Relaxed surfaces of Ba2Zn3Ga5 (P-4m2)

Miller indices refer to the conventional cell with roughly a = 4.5 Å, c = 11.1 Å. A slab's termination, or an adsorbate's site, needn't be the most stable one. Unless it was free, the lattice is the bulk crystal's, which may come from another functional.

A (103) slab (8 Ba, 20 Ga and 12 Zn atoms), relaxed in r2SCAN+rVV10 with the first 20 atoms held:
40
Lattice="4.4643 0 0 0 17.2466 0 0 0 25.6445" pbc="T T F"
Ga 0 3.423 10.713
Ga 2.232 12.046 10.713
Ga 0 0.774 10.99
Zn 2.232 9.462 11.07
Ba 0 6.862 11.408
Ba 2.232 15.498 11.424
Ga 2.232 4.339 11.842
Zn 0 12.897 11.762
Ga 2.232 1.69 12.119
Zn 0 10.313 12.119
Ga 2.232 8.579 13.525
Ga 0 17.203 13.525
Ga 0 14.553 13.803
Zn 2.232 5.995 13.883
Ba 0 3.395 14.221
Ba 2.232 12.031 14.237
Zn 0 9.431 14.574
Ga 2.232 0.872 14.655
Zn 0 6.846 14.932
Ga 2.232 15.469 14.932
Ga 0 6.878 8.031
Ga 0 4.32 8.121
Ga 2.232 15.534 8.069
Ba 2.232 1.821 8.453
Ba 0 10.41 8.52
Zn 2.232 13.082 8.45
Zn 0 16.431 8.938
Ga 2.232 7.826 8.988
Zn 0 13.929 9.091
Ga 2.232 5.211 9.336
Ga 0 13.685 16.309
Ga 2.232 5.035 16.512
Zn 2.232 2.487 16.676
Ga 0 11.071 16.67
Ba 2.232 8.534 17.142
Zn 0 5.89 17.193
Ba 0 17.066 17.179
Zn 0 3.36 17.484
Ga 2.232 14.583 17.532
Ga 2.232 12.041 17.607

A (100) slab (6 Ba, 15 Ga and 9 Zn atoms), relaxed in r2SCAN+rVV10 with the first 10 atoms held:
30
Lattice="4.4643 0 0 0 10.8661 0 0 0 26.9608" pbc="T T F"
Ga 2.232 0 12.364
Zn 0 1.351 12.364
Ga 0 3.979 12.364
Ga 2.232 5.433 12.364
Ba 0 8.139 12.364
Zn 0 0 14.597
Ba 2.232 2.727 14.597
Ga 0 5.433 14.597
Ga 2.232 6.887 14.597
Zn 2.232 9.515 14.597
Ba 0 8.133 7.716
Ga 2.232 5.405 7.811
Zn 0 1.428 7.925
Ga 0 4.103 7.877
Ga 2.232 0.069 8.085
Ga 2.232 6.892 10.043
Ba 2.232 2.761 10.138
Zn 2.232 9.472 10.137
Zn 0 10.803 10.09
Ga 0 5.446 10.16
Ga 2.232 0.057 16.823
Zn 0 1.407 16.786
Ga 2.232 5.429 16.813
Ba 0 8.105 16.849
Ga 0 3.985 16.908
Zn 0 10.745 18.83
Zn 2.232 9.379 19.026
Ga 2.232 6.743 19.104
Ba 2.232 2.739 19.186
Ga 0 5.437 19.172

A (111) slab (16 Ba, 40 Ga and 24 Zn atoms), relaxed in r2SCAN+rVV10:
80
Lattice="6.3135 0 0 0 22.6307 0 0 0 27.9257" pbc="T T F"
Ba 4.727 19.044 8.12
Zn 5.989 22.076 8.233
Ga 3.397 22.176 8.228
Ga 1.58 17.92 8.509
Ga 4.76 6.965 8.66
Ba 1.601 8.365 8.69
Zn 1.595 20.556 8.833
Ga 3.381 16.322 9.426
Ga 6.089 16.321 9.431
Ga 0.235 5.344 9.524
Ga 2.941 5.341 9.533
Zn 4.766 9.406 9.461
Zn 4.695 1.06 9.747
Ba 1.557 2.202 9.768
Ba 4.716 13.212 9.887
Zn 1.555 12.029 10.09
Ga 4.735 3.586 10.203
Ga 1.568 14.615 10.199
Zn 3.172 21.662 10.754
Ga 6.305 21.681 10.779
Zn 0.034 10.358 11.129
Ga 3.126 10.36 11.123
Ga 4.734 17.464 11.401
Ga 1.579 6.207 11.639
Ba 1.581 18.652 11.693
Ba 4.739 7.335 12.004
Zn 4.753 20 11.985
Zn 1.571 8.68 12.279
Ga 0.103 15.592 12.289
Ga 3.05 15.587 12.284
Ga 3.269 4.341 12.399
Ga 6.212 4.34 12.401
Zn 1.608 22.586 12.595
Zn 4.747 11.367 12.869
Ba 4.742 1.269 13.007
Ga 1.587 2.572 13.262
Ba 1.575 12.689 13.297
Ga 4.737 13.931 13.375
Ga 3.126 20.836 13.83
Zn 0.06 20.819 13.874
Zn 3.217 9.604 14.052
Ga 6.283 9.587 14.096
Ga 1.58 16.492 14.551
Ba 4.731 17.734 14.629
Ga 4.744 5.221 14.663
Ba 1.585 6.523 14.919
Zn 1.59 19.056 15.056
Zn 4.765 7.838 15.331
Ga 0.112 3.452 15.527
Ga 3.055 3.452 15.525
Ga 3.26 14.831 15.637
Ga 6.206 14.836 15.641
Zn 4.728 21.744 15.647
Ba 1.583 0.457 15.921
Zn 1.596 10.423 15.941
Ba 4.737 11.771 16.233
Ga 4.736 1.586 16.287
Ga 1.577 12.959 16.525
Zn 3.19 20.065 16.797
Ga 6.283 20.063 16.803
Ga 3.148 8.742 17.147
Zn 0.015 8.761 17.171
Ga 1.579 4.207 17.723
Ga 4.725 15.808 17.726
Zn 4.711 18.395 17.836
Ba 1.559 17.211 18.038
Ba 4.714 5.591 18.158
Zn 1.538 6.733 18.179
Ga 3.392 2.449 18.401
Ga 6.097 2.451 18.392
Ga 0.224 14.101 18.499
Ga 2.933 14.102 18.494
Zn 1.609 21.017 18.465
Zn 4.752 9.868 19.092
Ba 4.758 22.059 19.236
Ga 1.604 0.828 19.266
Ga 4.736 12.504 19.417
Ga 0.24 8.247 19.698
Zn 2.832 8.347 19.693
Ba 1.57 11.379 19.806

A (114) slab (12 Ba, 30 Ga and 18 Zn atoms), relaxed in r2SCAN+rVV10:
60
Lattice="6.3135 0 0 0 16.6588 0 0 0 28.1389" pbc="T T F"
Ba 1.583 0.657 7.797
Ga 4.741 1.688 8.632
Ga 3.42 12.001 8.916
Ga 0.285 3.52 9.046
Zn 1.599 13.738 9.004
Ga 2.903 3.519 9.067
Ga 4.763 5.282 9.121
Zn 6.049 11.978 9.097
Ba 1.588 6.675 9.499
Zn 1.663 10.297 9.469
Ba 4.716 15.004 9.853
Zn 4.772 7.265 10.75
Ga 1.568 15.88 10.77
Ga 3.232 1.339 10.917
Ga 6.236 1.34 10.91
Ga 6.111 9.464 10.936
Zn 3.415 9.405 11.017
Zn 4.618 11.641 11.176
Ga 1.576 3.409 11.343
Ba 1.517 12.567 12.119
Ba 4.736 4.182 12.283
Zn 0.088 7.212 12.709
Ga 3.102 7.216 12.75
Zn 1.578 9.295 12.897
Ga 0.03 15.48 12.943
Ga 3.074 15.481 12.945
Ga 4.696 13.423 12.983
Ga 4.721 0.866 13.121
Zn 1.587 5.13 13.323
Ba 1.579 1.676 14.062
Ba 4.736 10.106 14.077
Zn 4.744 6.653 14.816
Ga 1.565 10.917 15.018
Zn 4.735 2.487 15.242
Ga 3.186 12.962 15.196
Ga 6.231 12.96 15.193
Ga 1.539 15.019 15.156
Zn 3.245 4.571 15.43
Ga 6.259 4.567 15.389
Ba 1.579 7.6 15.856
Ba 4.674 15.874 16.02
Ga 4.732 8.374 16.796
Zn 1.461 0.141 16.963
Zn 0.258 2.378 17.122
Ga 2.954 2.319 17.203
Ga 0.075 10.443 17.222
Ga 3.079 10.443 17.229
Zn 1.615 4.517 17.389
Ga 4.724 12.561 17.369
Ba 1.559 13.437 18.286
Ba 4.745 5.108 18.64
Zn 4.82 1.485 18.67
Ga 1.606 6.501 19.018
Zn 2.892 16.463 19.042
Ga 3.442 8.262 19.093
Ga 6.059 8.263 19.072
Zn 4.755 14.703 19.135
Ga 0.263 16.44 19.223
Ga 1.584 10.094 19.507
Ba 4.74 11.126 20.342

A (114) slab (18 Ba, 45 Ga and 27 Zn atoms), relaxed in r2SCAN+rVV10:
90
Lattice="6.3135 0 0 0 16.6588 0 0 0 34.3162" pbc="T T F"
Ba 1.589 0.612 7.806
Ga 4.75 1.707 8.6
Ga 0.287 3.531 8.92
Ga 2.91 3.53 8.933
Ga 3.426 11.97 8.939
Zn 1.598 13.709 8.98
Ga 4.762 5.301 9.062
Zn 6.053 11.949 9.107
Ba 1.598 6.682 9.527
Zn 1.667 10.282 9.506
Ba 4.722 14.978 9.89
Zn 4.784 7.259 10.748
Ga 1.571 15.866 10.792
Ga 3.26 1.301 10.884
Ga 6.212 1.3 10.885
Zn 3.432 9.402 11.05
Ga 6.114 9.463 10.967
Ga 1.582 3.316 11.215
Zn 4.639 11.637 11.195
Ba 1.531 12.582 12.121
Ba 4.737 4.171 12.162
Zn 0.082 7.218 12.745
Ga 3.104 7.209 12.78
Zn 1.581 9.292 12.925
Ga 4.71 13.424 12.996
Ga 0.041 15.483 13.009
Ga 3.082 15.48 13.008
Ga 4.72 0.866 13.136
Zn 1.575 5.125 13.077
Ba 1.566 1.689 14.048
Ba 4.74 10.112 14.115
Zn 4.735 6.681 14.849
Ga 1.574 10.956 14.992
Zn 4.747 2.578 15.151
Ga 0.056 4.619 15.17
Zn 3.074 4.596 15.185
Ga 3.192 13.035 15.19
Ga 6.254 13.032 15.189
Ga 1.563 15.101 15.205
Ba 1.57 7.647 15.981
Ba 4.72 15.968 16.156
Ga 4.726 8.513 16.968
Zn 1.543 0.205 17.07
Zn 0.05 2.302 17.158
Ga 3.088 2.302 17.158
Zn 1.543 4.399 17.246
Ga 0.066 10.631 17.158
Ga 3.081 10.631 17.158
Ga 4.726 12.75 17.348
Ba 4.72 5.295 18.16
Ba 1.57 13.616 18.335
Zn 3.074 0.008 19.131
Ga 1.563 6.162 19.111
Ga 3.192 8.227 19.126
Ga 6.254 8.231 19.127
Ga 0.056 16.644 19.146
Zn 4.747 2.026 19.165
Ga 1.574 10.307 19.324
Zn 4.735 14.582 19.467
Ba 4.74 11.151 20.201
Ba 1.566 2.915 20.268
Ga 4.72 3.738 21.18
Zn 1.575 16.138 21.239
Ga 0.041 5.78 21.307
Ga 3.082 5.783 21.308
Ga 4.71 7.839 21.32
Zn 1.581 11.971 21.391
Ga 3.104 14.054 21.536
Zn 0.082 14.045 21.571
Ba 4.737 0.433 22.155
Ba 1.531 8.681 22.195
Ga 1.582 1.288 23.101
Zn 4.639 9.626 23.121
Ga 6.114 11.8 23.349
Zn 3.432 11.861 23.266
Ga 3.26 3.303 23.432
Ga 6.212 3.304 23.431
Ga 1.571 5.397 23.524
Zn 4.784 14.004 23.568
Ba 4.722 6.285 24.426
Zn 1.667 10.981 24.81
Ba 1.598 14.581 24.79
Zn 6.053 9.314 25.21
Zn 1.598 7.554 25.336
Ga 4.762 15.962 25.254
Ga 0.287 1.073 25.397
Ga 2.91 1.074 25.383
Ga 3.426 9.293 25.377
Ga 4.75 2.898 25.716
Ba 1.589 3.992 26.51

A (104) slab (10 Ba, 25 Ga and 15 Zn atoms), relaxed in r2SCAN+rVV10 with the first 15 atoms held:
50
Lattice="4.4643 0 0 0 20.9035 0 0 0 27.485" pbc="T T F"
Ga 0 13.437 12.541
Zn 0 5.648 12.623
Zn 0 8.257 12.617
Ba 2.232 10.88 12.632
Ga 0 16.1 12.623
Zn 2.232 1.132 13.79
Ga 2.232 3.742 13.783
Ga 2.232 14.193 13.783
Ba 0 19.414 13.775
Ga 2.232 16.856 13.865
Zn 0 1.835 14.944
Zn 0 4.444 14.937
Ga 0 9.624 14.862
Ga 0 12.286 14.944
Ba 2.232 7.066 14.952
Ga 0 0.212 7.811
Ba 2.232 18.637 8.009
Ga 0 2.737 8.143
Ba 0 6.171 9.075
Ga 2.232 0.916 9.187
Ga 2.232 3.545 9.197
Ga 2.232 11.255 9.329
Zn 2.232 8.76 9.537
Zn 0 9.603 10.124
Ba 2.232 14.72 10.247
Ga 0 17.266 10.151
Zn 0 12.085 10.295
Ga 0 19.957 10.283
Zn 2.232 4.833 11.436
Ba 0 2.273 11.534
Ga 2.232 17.995 11.458
Ga 2.232 7.343 11.583
Ga 2.232 20.625 11.578
Ba 0 15.557 16.014
Ga 2.232 10.281 16.193
Ga 2.232 12.927 16.237
Zn 2.232 18.161 16.166
Ga 2.232 20.753 16.248
Zn 0 0.65 17.091
Zn 0 19.07 17.143
Ga 0 5.796 17.237
Ga 0 8.439 17.238
Ba 2.232 3.223 17.378
Ga 2.232 6.611 18.3
Zn 2.232 14.386 18.385
Ga 2.232 16.949 18.514
Ba 0 11.657 18.585
Ga 2.232 9.115 18.652
Zn 0 17.698 19.23
Zn 0 15.128 19.266

A (101) slab (6 Ba, 15 Ga and 9 Zn atoms), relaxed in r2SCAN+rVV10 with the first 12 atoms held:
30
Lattice="4.4643 0 0 0 11.7474 0 0 0 28.1804" pbc="T T F"
Ba 2.232 0.826 12.029
Ba 0 6.68 12.022
Ga 0 3.329 13.058
Ga 2.232 9.203 13.058
Ga 2.232 4.674 13.61
Zn 0 10.452 13.571
Ga 0 1.136 14.57
Zn 2.232 7.105 14.609
Ga 2.232 2.481 15.123
Zn 0 8.354 15.123
Ba 0 4.984 16.151
Ba 2.232 10.876 16.159
Ba 2.232 2.73 7.936
Ga 0 5.177 8.811
Ga 2.232 10.965 9.136
Zn 0 0.464 9.375
Ga 2.232 6.333 9.428
Ga 0 2.927 10.402
Zn 2.232 8.758 10.419
Zn 0 10.089 10.808
Ga 2.232 4.212 11.03
Ga 0 1.602 17.142
Ga 2.232 7.508 17.318
Zn 0 8.826 17.723
Ga 2.232 2.879 17.775
Ga 0 11.242 18.733
Zn 2.232 5.331 18.757
Zn 0 6.541 18.967
Ga 2.232 0.641 19.365
Ba 0 3.038 20.254

A (215) slab (16 Ba, 40 Ga and 24 Zn atoms), relaxed in r2SCAN+rVV10 with the first 32 atoms held:
80
Lattice="9.9826 0 0 0 14.7554 0 0 0 26.8269" pbc="T T F"
Ba 5.99 2.719 11.215
Ba 0.998 10.112 11.201
Ga 2.995 1.122 11.327
Zn 7.986 8.424 11.397
Zn 0 6.754 11.576
Ga 4.991 14.131 11.576
Ga 7.986 0.051 12.311
Ga 2.995 7.429 12.311
Zn 4.991 5.759 12.49
Ga 0 13.061 12.559
Ba 1.997 4.07 12.685
Ba 6.988 11.463 12.671
Ga 8.984 2.473 12.797
Zn 3.993 9.774 12.867
Ga 0.998 0.727 13.046
Zn 5.99 8.104 13.046
Ga 3.993 1.402 13.781
Ga 8.984 8.78 13.781
Zn 0.998 7.11 13.96
Ga 5.99 14.411 14.03
Ba 2.995 12.814 14.142
Ba 7.986 5.421 14.155
Ga 4.991 3.823 14.268
Zn 0 11.125 14.337
Ga 6.988 2.077 14.516
Zn 1.997 9.455 14.516
Ga 0 2.753 15.251
Ga 4.991 10.13 15.251
Zn 6.988 8.46 15.43
Ga 1.997 1.007 15.5
Ba 3.993 6.772 15.626
Ba 8.984 14.164 15.612
Ga 9.702 10.829 7.992
Ga 4.653 3.483 8.1
Ba 9.047 7.435 8.1
Ba 4.036 0.04 8.162
Ga 1.909 9.426 8.168
Zn 6.868 2.145 8.277
Ga 1.204 12.822 8.32
Ga 3.359 11.47 8.632
Zn 8.347 4.128 8.825
Zn 6.092 5.402 8.767
Ga 5.848 12.073 9.293
Ga 0.911 4.779 9.4
Ba 9.976 1.234 9.59
Zn 2.757 3.02 9.614
Ba 4.977 8.617 9.615
Ga 7.827 10.421 9.624
Ga 7.028 14.403 9.721
Zn 3.729 5.355 9.791
Zn 1.909 7.122 9.893
Ga 9.048 12.727 10.02
Ga 1.992 13.437 10.834
Ga 7.137 6.117 10.92
Zn 9.044 4.409 11.217
Ga 3.947 11.727 11.195
Ga 1.036 5.157 15.619
Zn 6.029 12.503 15.724
Zn 7.877 10.725 15.819
Ga 2.994 3.453 16.002
Ga 5.914 4.138 16.796
Ga 1.058 11.482 16.835
Zn 3.005 9.844 16.885
Ga 7.932 2.475 17.112
Ga 7.134 6.447 17.195
Ba 0.019 8.22 17.245
Zn 2.159 13.793 17.173
Ba 4.962 0.886 17.253
Zn 4.102 12.203 17.407
Ga 9.112 4.783 17.521
Zn 8.71 11.396 18.024
Ga 1.633 5.367 18.151
Ga 6.589 12.748 18.252
Zn 7.997 0.088 18.53
Ga 3.792 4.027 18.536
Zn 0.145 13.428 18.575
Ba 0.951 2.096 18.658
Ga 3.07 7.358 18.727
Ba 5.85 9.422 18.684
Ga 5.287 6.004 18.841

A (201) slab (10 Ba, 25 Ga and 15 Zn atoms), relaxed in r2SCAN+rVV10 with the first 19 atoms held:
50
Lattice="4.4643 0 0 0 22.1859 0 0 0 26.4557" pbc="T T F"
Ba 0 7.524 11.176
Zn 2.232 19.964 11.453
Ga 2.232 10.195 11.724
Zn 0 21.288 11.724
Zn 0 11.518 11.996
Ba 2.232 1.773 12.273
Ga 0 14.092 12.525
Ga 0 4.424 12.818
Ga 2.232 15.517 12.818
Ga 2.232 5.848 13.11
Ba 0 18.167 13.362
Zn 2.232 8.422 13.639
Zn 0 9.745 13.911
Ga 2.232 20.838 13.911
Zn 0 22.162 14.183
Ba 2.232 12.416 14.46
Ga 0 2.55 14.712
Ga 2.232 3.974 15.004
Ga 0 15.067 15.004
Ba 2.232 2.779 7.924
Ga 0 15.49 8.194
Ga 0 5.368 8.313
Ga 2.232 16.568 8.258
Ga 2.232 6.618 8.671
Ba 0 19.238 8.829
Zn 2.232 9.161 9.224
Ga 2.232 21.787 9.624
Zn 0 10.415 9.701
Zn 0 0.824 9.783
Ba 2.232 13.282 9.878
Ga 0 3.484 10.282
Ga 2.232 4.891 10.65
Ga 0 15.982 10.741
Ga 2.232 17.425 10.839
Ga 2.232 16.471 15.341
Ba 0 6.559 15.505
Zn 2.232 19 15.808
Zn 0 20.38 15.988
Ga 2.232 9.395 16.189
Zn 0 10.822 16.331
Ba 2.232 0.933 16.879
Ga 0 13.31 16.931
Ga 0 3.546 17.249
Ga 2.232 14.527 17.251
Ga 2.232 4.8 17.502
Zn 2.232 7.334 17.835
Zn 0 8.731 17.763
Ba 0 17.075 17.918
Ga 2.232 19.798 18.193
Zn 0 20.661 18.484

A (116) slab (14 Ba, 35 Ga and 21 Zn atoms), relaxed in r2SCAN+rVV10:
70
Lattice="6.3135 0 0 0 21.8361 0 0 0 26.1767" pbc="T T F"
Ga 4.72 1.044 7.979
Ga 0.3 2.645 8.327
Ga 2.842 2.651 8.319
Ba 4.721 19.32 8.265
Zn 4.767 11.971 8.396
Ga 0.301 13.62 8.398
Ba 4.748 8.461 8.473
Zn 2.861 13.631 8.508
Ga 4.734 4.388 8.763
Zn 4.749 15.281 8.845
Ga 1.564 19.904 9.247
Zn 0.348 11.077 9.687
Ba 1.572 5.422 9.789
Ga 2.978 11.046 9.843
Ga 3.144 0.046 9.926
Ga 6.297 0.049 9.922
Zn 1.607 8.881 9.926
Ba 1.564 16.485 9.857
Ga 1.567 2.019 10.606
Zn 1.558 13.092 10.613
Ga 4.724 17.124 10.896
Zn 4.75 5.852 10.966
Ga 0.089 19.161 11.405
Ga 3.055 19.168 11.401
Zn 3.308 7.877 11.504
Ga 6.173 7.94 11.514
Ba 4.718 2.572 11.597
Zn 4.722 10.17 11.651
Ba 4.715 13.639 11.656
Ga 4.732 21.099 12.039
Ga 1.572 14.4 12.707
Zn 1.56 3.43 12.78
Ba 1.567 10.854 13.035
Ga 3.229 5.407 13.088
Zn 6.203 5.407 13.088
Ga 3.257 16.325 13.088
Ga 6.193 16.325 13.088
Ba 1.567 21.797 13.141
Zn 1.56 7.384 13.396
Ga 1.572 18.251 13.47
Ga 4.732 11.551 14.138
Zn 4.722 0.644 14.525
Ba 4.715 19.012 14.521
Ba 4.718 8.242 14.58
Zn 3.308 2.938 14.673
Ga 6.173 2.874 14.663
Ga 0.089 13.489 14.771
Ga 3.055 13.483 14.776
Zn 4.75 4.962 15.211
Ga 4.724 15.526 15.28
Ga 1.567 8.795 15.57
Zn 1.558 19.559 15.564
Zn 1.607 1.933 16.251
Ga 3.144 10.768 16.25
Ga 6.297 10.765 16.255
Ba 1.564 16.166 16.32
Ga 2.978 21.605 16.334
Ba 1.572 5.392 16.387
Zn 0.348 21.574 16.49
Ga 1.564 12.746 16.929
Zn 4.749 17.369 17.332
Ga 4.734 6.426 17.414
Ba 4.748 2.354 17.703
Zn 2.861 19.02 17.669
Ga 0.301 19.03 17.779
Zn 4.767 20.68 17.781
Ga 0.3 8.169 17.85
Ga 2.842 8.163 17.858
Ba 4.721 13.331 17.912
Ga 4.72 9.771 18.197

A (301) slab (14 Ba, 35 Ga and 21 Zn atoms), relaxed in r2SCAN+rVV10 with the first 28 atoms held:
70
Lattice="4.4643 0 0 0 32.9025 0 0 0 26.1177" pbc="T T F"
Ga 2.232 10.463 11.216
Ga 0 26.914 11.216
Zn 0 11.801 11.399
Ga 2.232 28.354 11.413
Ga 0 14.405 11.756
Zn 2.232 30.958 11.77
Ga 2.232 15.846 11.953
Zn 0 32.297 11.953
Ba 2.232 2.096 12.323
Ba 0 18.527 12.32
Ga 0 4.777 12.69
Ga 2.232 21.228 12.69
Ga 2.232 6.218 12.888
Zn 0 22.567 12.874
Zn 2.232 8.822 13.244
Ga 0 25.171 13.23
Zn 0 10.16 13.427
Ga 2.232 26.611 13.427
Ba 2.232 12.861 13.797
Ba 0 29.292 13.795
Ga 0 15.543 14.165
Ga 2.232 31.994 14.165
Zn 0 0.43 14.348
Ga 2.232 16.983 14.362
Ga 0 3.034 14.704
Zn 2.232 19.587 14.718
Ga 2.232 4.474 14.902
Zn 0 20.925 14.902
Ba 2.232 2.785 7.907
Ga 0 5.395 8.104
Ga 2.232 6.667 8.386
Zn 0 23.385 8.568
Ga 2.232 21.928 8.73
Zn 2.232 9.268 8.791
Ga 0 25.981 8.783
Ga 2.232 27.286 8.924
Zn 0 10.584 9.185
Ba 0 29.974 9.2
Ba 2.232 13.489 9.252
Ga 0 16.131 9.639
Ga 2.232 32.641 9.829
Zn 0 0.966 9.889
Ga 2.232 17.439 9.914
Ga 0 3.659 10.222
Zn 2.232 19.985 10.272
Zn 0 21.447 10.325
Ga 2.232 5.082 10.484
Ba 0 7.714 10.805
Ba 2.232 24.336 10.866
Ba 0 7.049 15.245
Ba 2.232 23.673 15.288
Ga 0 26.297 15.621
Ga 2.232 9.957 15.73
Zn 0 11.419 15.793
Ga 2.232 27.718 15.901
Ga 0 13.97 16.228
Zn 0 31.596 16.244
Zn 2.232 30.388 16.272
Ga 2.232 15.244 16.454
Ba 2.232 1.437 16.869
Ba 0 17.911 16.922
Ga 2.232 20.72 16.933
Ga 0 4.096 17.202
Ga 2.232 5.406 17.344
Zn 0 9.394 17.318
Zn 0 22.067 17.271
Zn 2.232 7.982 17.498
Ga 0 24.685 17.695
Ga 2.232 25.952 18.01
Ba 0 28.521 18.263

A (001) slab (2 Ba, 5 Ga and 3 Zn atoms), relaxed in r2SCAN+rVV10 with the first 5 atoms held:
10
Lattice="4.4643 0 0 0 4.4643 0 0 0 25.2901" pbc="T T F"
Zn 2.232 0 10.602
Ba 0 2.232 11.978
Ga 2.232 0 13.23
Ga 0 0 14.684
Ga 2.232 2.232 14.684
Zn 0 2.232 8.111
Ga 2.232 2.232 9.169
Zn 0 0 9.297
Ga 0 2.232 16.197
Ba 2.232 0 17.286
